Relaxed crystal structures

Y4MgPd (F-43m), relaxed in r2SCAN:
{"group": "F-43m", "cell": {"a": 13.893}, "sites": [["Y", "16e", 0.0996, 0.0996, 0.0996], ["Y", "24f", 0.316, 0, 0], ["Y", "24g", 0.5609, 0.25, 0.25], ["Mg", "16e", 0.3293, 0.3293, 0.3293], ["Pd", "16e", 0.893, 0.893, 0.893]]}

UMgPd6 (P4/mmm), relaxed in r2SCAN:
{"group": "P4/mmm", "cell": {"a": 4.063, "c": 7.925}, "sites": [["U", "1a", 0, 0, 0], ["Mg", "1b", 0, 0, 0.5], ["Pd", "1c", 0.5, 0.5, 0], ["Pd", "1d", 0.5, 0.5, 0.5], ["Pd", "4i", 0, 0.5, 0.2545]]}

YMgFe4 (F-43m), relaxed in r2SCAN:
{"group": "F-43m", "cell": {"a": 7.217}, "sites": [["Y", "4a", 0, 0, 0], ["Mg", "4c", 0.25, 0.25, 0.25], ["Fe", "16e", 0.6254, 0.6254, 0.6254]]}

Mg2MnPd6 (P42/mnm), relaxed in r2SCAN:
{"group": "P4_2/mnm", "cell": {"a": 8.151, "c": 4.104}, "sites": [["Mg", "4f", 0.3072, 0.3072, 0], ["Mn", "2a", 0, 0, 0], ["Pd", "4g", 0.3606, 0.6394, 0], ["Pd", "8i", 0.0197, 0.6706, 0]]}

Y11Mg9Co4 (Cmmm), relaxed in r2SCAN:
{"group": "Cmmm", "cell": {"a": 14.651, "b": 22.103, "c": 3.678}, "sites": [["Y", "2a", 0, 0, 0], ["Y", "4g", 0.3023, 0, 0], ["Y", "4i", 0, 0.1582, 0], ["Y", "4i", 0, 0.3644, 0], ["Y", "8p", 0.2422, 0.3374, 0], ["Mg", "2c", 0.5, 0, 0.5], ["Mg", "8q", 0.1104, 0.255, 0.5], ["Mg", "8q", 0.1436, 0.0727, 0.5], ["Co", "8q", 0.1363, 0.4077, 0.5]]}

Y11Mg9Cu4 (Cmmm), relaxed in r2SCAN:
{"group": "Cmmm", "cell": {"a": 14.814, "b": 22.358, "c": 3.646}, "sites": [["Y", "2a", 0, 0, 0], ["Y", "4g", 0.3075, 0, 0], ["Y", "4i", 0, 0.1569, 0], ["Y", "4i", 0, 0.3701, 0], ["Y", "8p", 0.2503, 0.3321, 0], ["Mg", "2c", 0.5, 0, 0.5], ["Mg", "8q", 0.1056, 0.259, 0.5], ["Mg", "8q", 0.1467, 0.071, 0.5], ["Cu", "8q", 0.1472, 0.4018, 0.5]]}

Mg4MnPd15 (P4/mmm), relaxed in r2SCAN:
{"group": "P4/mmm", "cell": {"a": 3.924, "c": 19.648}, "sites": [["Mg", "2g", 0, 0, 0.199], ["Mg", "2g", 0, 0, 0.3994], ["Mn", "1a", 0, 0, 0], ["Pd", "1c", 0.5, 0.5, 0], ["Pd", "2e", 0, 0.5, 0.5], ["Pd", "2h", 0.5, 0.5, 0.1987], ["Pd", "2h", 0.5, 0.5, 0.3997], ["Pd", "4i", 0, 0.5, 0.0981], ["Pd", "4i", 0, 0.5, 0.2992]]}

YUPd6 (P4/mmm), relaxed in r2SCAN:
{"group": "P4/mmm", "cell": {"a": 4.117, "c": 8.19}, "sites": [["Y", "1a", 0, 0, 0], ["U", "1b", 0, 0, 0.5], ["Pd", "1c", 0.5, 0.5, 0], ["Pd", "1d", 0.5, 0.5, 0.5], ["Pd", "4i", 0, 0.5, 0.2529]]}

Y4UPd15 (P4/mmm), relaxed in r2SCAN:
{"group": "P4/mmm", "cell": {"a": 4.104, "c": 20.471}, "sites": [["Y", "2g", 0, 0, 0.2022], ["Y", "2g", 0, 0, 0.4004], ["U", "1a", 0, 0, 0], ["Pd", "1c", 0.5, 0.5, 0], ["Pd", "2e", 0, 0.5, 0.5], ["Pd", "2h", 0.5, 0.5, 0.1997], ["Pd", "2h", 0.5, 0.5, 0.4001], ["Pd", "4i", 0, 0.5, 0.0987], ["Pd", "4i", 0, 0.5, 0.3001]]}

NpMgPd6 (P4/mmm), relaxed in r2SCAN:
{"group": "P4/mmm", "cell": {"a": 4.073, "c": 7.896}, "sites": [["Np", "1a", 0, 0, 0], ["Mg", "1b", 0, 0, 0.5], ["Pd", "1c", 0.5, 0.5, 0], ["Pd", "1d", 0.5, 0.5, 0.5], ["Pd", "4i", 0, 0.5, 0.2566]]}

Y4ThPd15 (P4/mmm), relaxed in r2SCAN:
{"group": "P4/mmm", "cell": {"a": 4.119, "c": 20.504}, "sites": [["Y", "2g", 0, 0, 0.2039], ["Y", "2g", 0, 0, 0.401], ["Th", "1a", 0, 0, 0], ["Pd", "1c", 0.5, 0.5, 0], ["Pd", "2e", 0, 0.5, 0.5], ["Pd", "2h", 0.5, 0.5, 0.2014], ["Pd", "2h", 0.5, 0.5, 0.4007], ["Pd", "4i", 0, 0.5, 0.1014], ["Pd", "4i", 0, 0.5, 0.3013]]}
